Relaxed crystal structures

Na3Hg (P63/mmc), relaxed in r2SCAN:
{"group": "P6_3/mmc", "cell": {"a": 6.939, "c": 5.4}, "sites": [["Na", "6h", 0.8246, 0.6492, 0.25], ["Hg", "2c", "1/3", "2/3", 0.25]]}

KHgAs (P63/mmc), relaxed in r2SCAN:
{"group": "P6_3/mmc", "cell": {"a": 4.558, "c": 9.96}, "sites": [["K", "2a", 0, 0, 0], ["Hg", "2c", "1/3", "2/3", 0.25], ["As", "2d", "1/3", "2/3", 0.75]]}

LiHg (P63/mmc), relaxed in r2SCAN:
{"group": "P6_3/mmc", "cell": {"a": 3.248, "c": 8.821}, "sites": [["Li", "2a", 0, 0, 0], ["Hg", "2c", "1/3", "2/3", 0.25]]}

Na2HgPb (P63/mmc), relaxed in r2SCAN:
{"group": "P6_3/mmc", "cell": {"a": 5.114, "c": 10.133}, "sites": [["Na", "4f", "1/3", "2/3", 0.5839], ["Hg", "2b", 0, 0, 0.25], ["Pb", "2c", "1/3", "2/3", 0.25]]}

Na2MgHg3 (P63/mmc), relaxed in r2SCAN:
{"group": "P6_3/mmc", "cell": {"a": 6.177, "c": 8.976}, "sites": [["Na", "4f", "1/3", "2/3", 0.0643], ["Mg", "2a", 0, 0, 0], ["Hg", "6h", 0.8264, 0.6528, 0.25]]}

NaHg (P63/mmc), relaxed in r2SCAN:
{"group": "P6_3/mmc", "cell": {"a": 5.1, "c": 9.491}, "sites": [["Na", "4f", "1/3", "2/3", 0.5867], ["Hg", "2b", 0, 0, 0.25], ["Hg", "2c", "1/3", "2/3", 0.25]]}

MgHg (P63/mmc), relaxed in r2SCAN:
{"group": "P6_3/mmc", "cell": {"a": 3.368, "c": 8.898}, "sites": [["Mg", "2a", 0, 0, 0], ["Hg", "2c", "1/3", "2/3", 0.25]]}

Mg2HgTl (P63/mmc), relaxed in r2SCAN:
{"group": "P6_3/mmc", "cell": {"a": 3.424, "c": 18.249}, "sites": [["Tl", "2a", 0, 0, 0], ["Mg", "4f", "1/3", "2/3", 0.1318], ["Hg", "2d", "1/3", "2/3", 0.75]]}

Mg3HgTl2 (P63/mmc), relaxed in r2SCAN:
{"group": "P6_3/mmc", "cell": {"a": 3.441, "c": 27.592}, "sites": [["Mg", "2a", 0, 0, 0], ["Tl", "4f", "1/3", "2/3", 0.086], ["Mg", "4f", "2/3", "1/3", 0.1724], ["Hg", "2b", 0, 0, 0.25]]}

LiPb (R-3m), relaxed in r2SCAN:
{"group": "R-3m", "cell": {"a": 3.4, "c": 14.102}, "sites": [["Pb", "3a", 0, 0, 0], ["Li", "3b", 0, 0, 0.5]]}

LiMgTl2 (R-3m), relaxed in r2SCAN:
{"group": "R-3m", "cell": {"a": 3.393, "c": 28.285}, "sites": [["Li", "3a", 0, 0, 0], ["Mg", "3b", 0, 0, 0.5], ["Tl", "6c", 0, 0, 0.2534]]}

LiMg4HgTl4 (P63/mmc), relaxed in r2SCAN:
{"group": "P6_3/mmc", "cell": {"a": 3.427, "c": 46.365}, "sites": [["Li", "2a", 0, 0, 0], ["Tl", "4f", "1/3", "2/3", 0.0482], ["Mg", "4f", "2/3", "1/3", 0.1003], ["Tl", "4e", 0, 0, 0.1519], ["Mg", "4f", "1/3", "2/3", 0.2036], ["Hg", "2d", "2/3", "1/3", 0.25]]}
